Relaxed structures: LaOI on ZrSSe

In the stack, the two sheets are strained by up to about 3% to share a cell.

The stack (I22La22O22S16Se16Zr16), relaxed in r2SCAN+rVV10:
114
Lattice="13.2792 0 0 4.0363 14.3759 0 0 0 26.769" pbc="T T F"
S 11.231 0.61 6.989
S 1.523 1.506 6.994
S 5.095 2.403 6.992
S 8.667 3.299 6.994
S 12.239 4.197 6.99
S 2.532 5.096 6.991
S 6.104 5.996 6.986
S 9.675 6.897 6.986
S 13.247 7.797 6.982
S 3.539 8.695 6.984
S 7.113 9.591 6.983
S 10.686 10.488 6.985
S 14.259 11.387 6.984
S 4.552 12.289 6.986
S 8.124 13.19 6.986
S 11.695 14.089 6.99
Zr 3.573 0.896 8.394
Zr 7.144 1.795 8.393
Zr 10.718 2.694 8.394
Zr 1.01 3.593 8.391
Zr 4.583 4.492 8.391
Zr 8.154 5.392 8.386
Zr 11.725 6.29 8.385
Zr 2.018 7.189 8.382
Zr 5.59 8.086 8.383
Zr 9.163 8.983 8.383
Zr 12.737 9.879 8.384
Zr 3.029 10.778 8.382
Zr 6.601 11.677 8.382
Zr 10.173 12.576 8.382
Zr 13.745 13.474 8.386
Zr 4.037 14.373 8.389
Se 5.62 0.29 10.026
Se 9.191 1.19 10.031
Se 12.766 2.09 10.032
Se 3.057 2.99 10.03
Se 6.631 3.892 10.022
Se 10.201 4.793 10.014
Se 13.771 5.691 10.006
Se 4.06 6.587 10.007
Se 7.632 7.483 10.012
Se 11.206 8.381 10.019
Se 14.785 9.28 10.019
Se 5.082 10.178 10.013
Se 8.656 11.074 10.004
Se 12.225 11.968 10.002
Se 15.794 12.865 10.005
Se 6.084 13.764 10.016
I 2.305 0.831 13.612
I 6.292 2.129 13.608
I 10.281 3.429 13.615
I 14.277 4.734 13.621
I 4.993 6.045 13.621
I 8.981 7.355 13.612
I 12.959 8.663 13.606
I 3.656 9.97 13.611
I 7.639 11.28 13.622
I 11.633 12.594 13.628
I 15.628 13.904 13.622
La 8.943 0.825 15.502
La 12.932 2.131 15.502
La 3.642 3.436 15.502
La 7.63 4.743 15.502
La 11.618 6.05 15.502
La 2.328 7.357 15.501
La 6.316 8.665 15.504
La 10.305 9.971 15.503
La 14.294 11.278 15.503
La 5.003 12.586 15.503
La 8.992 13.894 15.502
O 0.309 0.17 16.686
O 6.948 0.171 16.679
O 4.298 1.476 16.686
O 10.937 1.477 16.68
O 1.648 2.784 16.681
O 8.286 2.784 16.687
O 5.636 4.09 16.679
O 12.275 4.091 16.686
O 2.986 5.398 16.687
O 9.625 5.397 16.68
O 6.975 6.705 16.687
O 13.614 6.704 16.678
O 4.322 8.012 16.677
O 10.963 8.012 16.685
O 8.311 9.318 16.679
O 14.95 9.318 16.687
O 5.659 10.625 16.688
O 12.3 10.625 16.678
O 9.647 11.931 16.686
O 16.287 11.931 16.678
O 6.995 13.239 16.679
O 13.636 13.239 16.687
La 2.304 0.824 17.863
La 6.292 2.131 17.864
La 10.281 3.437 17.863
La 14.27 4.744 17.863
La 4.979 6.05 17.863
La 8.969 7.358 17.864
La 12.957 8.664 17.863
La 3.665 9.972 17.864
La 7.654 11.279 17.863
La 11.642 12.586 17.862
La 15.63 13.892 17.863
I 8.944 0.823 19.755
I 12.933 2.13 19.755
I 3.642 3.437 19.756
I 7.631 4.744 19.756
I 11.619 6.051 19.755
I 2.329 7.358 19.755
I 6.317 8.665 19.755
I 10.305 9.972 19.755
I 14.293 11.279 19.755
I 5.003 12.585 19.755
I 8.991 13.892 19.755
